Relaxed structures: Aea2 Si2CN4(100) on P3221 SiO2(01-11)

1 cell of Si2CN4(100) on 1 of SiO2(01-11), with [001] along [2-1-10]; the film is strained by +0.8% and −1.8% in the plane and +0.9% along its normal. The learned potential PET-MAD placed the film on the substrate, for up to three pairs of terminations. DFT then relaxed up to 6 Å on each side of the interface, with the rest of the substrate held and the rest of the film rigid, and the same atoms of each slab alone.

The strained slab of Aea2 Si2CN4(100) alone (7 C, 28 N and 14 Si atoms), relaxed in r2SCAN+rVV10:
49
Lattice="4.874 0 0 2.437 6.8404 0 0 0 30.72" pbc="T T F"
N 3.469 4.483 6.598
N 6.051 6.226 6.82
C 3.873 0.581 6.854
N 4.054 1.758 6.857
Si 1.946 4.772 7.006
Si 4.192 3.325 7.543
N 5.887 3.608 7.824
Si 1.784 2.902 9.23
N 3.471 3.251 9.152
N 1.489 1.232 9.267
C 1.569 0.102 9.697
N 4.032 5.81 10.104
Si 4.232 4.143 10.413
N 5.901 3.715 10.556
N 3.475 3.761 11.915
Si 1.793 4.09 12.052
N 6.368 5.69 12.442
C 3.967 0.038 12.6
N 3.931 1.226 12.758
Si 4.23 2.825 13.15
N 5.912 3.154 13.286
N 3.475 3.153 14.664
Si 1.793 2.825 14.799
N 1.496 1.224 15.189
C 1.532 0.036 15.348
N 3.931 5.689 15.507
Si 4.23 4.089 15.897
N 5.912 3.761 16.034
N 3.475 3.761 17.411
Si 1.793 4.09 17.547
N 6.368 5.69 17.938
C 3.967 0.038 18.096
N 3.931 1.226 18.254
Si 4.23 2.825 18.646
N 5.912 3.154 18.782
N 3.461 3.2 20.139
Si 1.794 2.774 20.284
N 1.59 1.108 20.589
C 4.012 6.815 20.989
N 3.937 5.685 21.404
N 5.907 3.666 21.545
Si 4.22 4.016 21.464
N 3.446 3.329 22.876
Si 1.756 3.608 23.157
Si 4.387 2.168 23.684
N 6.508 5.193 23.806
C 6.324 6.364 23.823
N 3.594 0.714 23.856
N 1.032 2.457 24.111
